Relaxed point defects in FeNi5Rh2 (I4/mmm)

Each is one defect in a periodic cell, named by the atoms that it adds and removes. Nearby atoms may have rearranged, and its site needn't be the most stable one. Unless it was free, the lattice is the bulk crystal's, which may come from another functional.

One Fe vacancy (Fe7Ni40Rh16, net moment 71.1 μB), relaxed in r2SCAN:
63
Lattice="-10.147 0 0 0 -10.147 0 5.0735 5.0735 7.2858" pbc="T T T"
Rh 0 -7.676 0
Ni -7.62 -7.62 0
Rh -5.074 -7.602 0
Ni -2.527 -7.62 0
Rh -7.602 -5.074 0
Fe -5.074 -5.074 0
Rh -2.545 -5.074 0
Fe 0 -5.074 0
Ni -7.62 -2.527 0
Rh -5.074 -2.545 0
Ni -2.527 -2.527 0
Rh 0 -2.471 0
Rh -7.676 0 0
Fe -5.074 0 0
Rh -2.471 0 0
Ni -6.344 -8.882 1.815
Ni -3.803 -8.882 1.815
Ni -8.882 -6.344 1.815
Ni -6.342 -6.342 1.824
Ni -3.805 -6.342 1.824
Ni -1.265 -6.344 1.815
Ni -8.882 -3.803 1.815
Ni -6.342 -3.805 1.824
Ni -3.805 -3.805 1.824
Ni -1.265 -3.803 1.815
Ni -6.344 -1.265 1.815
Ni -3.803 -1.265 1.815
Ni -1.267 -1.267 1.822
Ni 1.267 -1.267 1.822
Ni -1.267 1.267 1.822
Ni 1.267 1.267 1.822
Rh 0 -7.606 3.646
Rh -2.532 -5.074 3.64
Ni 0 -5.074 3.643
Rh 2.532 -5.074 3.64
Rh -5.074 -2.532 3.64
Fe -2.537 -2.537 3.643
Rh 0 -2.541 3.646
Fe 2.537 -2.537 3.643
Rh -7.606 0 3.646
Ni -5.074 0 3.643
Rh -2.541 0 3.646
Ni 0 0 3.61
Rh -5.074 2.532 3.64
Fe -2.537 2.537 3.643
Fe 2.537 2.537 3.643
Ni -5.074 -5.074 3.675
Ni -6.34 -6.34 5.463
Ni -3.807 -6.34 5.463
Ni -6.34 -3.807 5.463
Ni -3.807 -3.807 5.463
Ni -1.27 -3.808 5.471
Ni 1.27 -3.808 5.471
Ni -3.808 -1.27 5.471
Ni -1.269 -1.269 5.462
Ni 1.269 -1.269 5.462
Ni 3.808 -1.27 5.471
Ni -3.808 1.27 5.471
Ni -1.269 1.269 5.462
Ni 1.269 1.269 5.462
Ni 3.808 1.27 5.471
Ni -1.27 3.808 5.471
Ni 1.27 3.808 5.471
